Relaxed surfaces of Hf5N8Sc2K (R-3m)

Miller indices refer to the conventional cell with roughly a = 3.2 Å, c = 65.9 Å. A slab's termination, or an adsorbate's site, needn't be the most stable one. Unless it was free, the lattice is the bulk crystal's, which may come from another functional.

A (0001) slab (10 Hf, 2 K, 16 N and 4 Sc atoms), relaxed in r2SCAN:
32
Lattice="3.2137 0 0 0 5.5663 0 0 0 37.6558" pbc="T T F"
K 0 0.078 7.871
N 1.607 4.668 9.917
N 0 1.834 9.969
Hf 0 3.703 10.825
Hf 1.607 0.94 10.907
N 1.607 2.797 12.35
N 0 5.56 12.369
Hf 0 1.862 13.666
Hf 1.607 4.639 13.656
N 1.607 0.932 14.898
N 0 3.714 14.899
Sc 0 0.002 16.225
Sc 1.607 2.785 16.227
N 0 1.856 17.57
N 1.607 4.639 17.569
Hf 1.607 0.928 18.828
Hf 0 3.711 18.828
N 0 0 20.086
N 1.607 2.782 20.087
Sc 0 1.853 21.431
Sc 1.607 4.636 21.429
N 1.607 0.924 22.758
N 0 3.707 22.757
Hf 1.607 2.783 24
Hf 0 5.559 23.989
N 0 1.861 25.287
N 1.607 4.625 25.306
Hf 1.607 0.916 26.749
Hf 0 3.718 26.831
N 0 0.022 27.686
N 1.607 2.754 27.739
K 0 1.778 29.784

A (1 0 -1 10) slab (20 Hf, 4 K, 32 N and 8 Sc atoms), relaxed in r2SCAN:
64
Lattice="3.2137 0 0 0 23.9643 0 0 0 28.331" pbc="T T F"
N 0 12.639 7.575
Hf 1.607 13.653 8.098
N 0 15.443 8.682
Hf 1.607 16.785 9.141
K 0 10.821 9.327
N 0 18.32 9.398
Sc 1.607 19.866 9.764
N 0 21.453 10.023
N 1.607 13.282 10.221
Hf 1.607 22.906 10.471
N 0 0.472 10.697
Hf 0 14.46 10.776
Sc 1.607 2.032 11.102
N 1.607 16.25 11.152
N 0 3.626 11.377
Hf 0 17.848 11.625
Hf 1.607 5.075 11.824
N 1.607 19.377 11.827
N 0 6.605 12.051
Sc 0 20.855 12.257
Hf 1.607 8.235 12.453
N 1.607 22.469 12.49
K 1.607 11.882 12.695
N 0 9.559 12.752
N 0 14.328 12.907
Hf 0 0.042 12.955
N 1.607 1.572 13.185
Hf 1.607 15.571 13.425
Sc 0 3.056 13.608
N 1.607 4.648 13.85
N 0 17.252 13.816
Hf 1.607 18.859 14.013
Hf 0 6.183 14.318
N 1.607 7.789 14.515
N 0 20.394 14.481
Sc 1.607 21.986 14.723
Hf 0 9.47 14.906
N 0 23.469 15.146
Hf 1.607 1.036 15.376
N 1.607 10.713 15.424
K 0 13.16 15.636
N 1.607 15.482 15.579
N 0 2.573 15.841
Hf 0 16.807 15.878
Sc 1.607 4.187 16.074
N 1.607 18.437 16.28
N 0 5.664 16.504
Hf 0 19.967 16.507
Hf 1.607 7.194 16.706
N 1.607 21.416 16.954
N 0 8.791 17.179
Sc 0 23.01 17.229
N 1.607 0.605 17.634
Hf 1.607 10.582 17.555
Hf 0 2.136 17.86
N 0 11.759 18.11
N 1.607 3.589 18.308
Sc 0 5.176 18.567
N 1.607 6.721 18.933
K 1.607 14.22 19.004
Hf 0 8.257 19.19
N 1.607 9.599 19.65
Hf 0 11.389 20.233
N 1.607 12.402 20.756
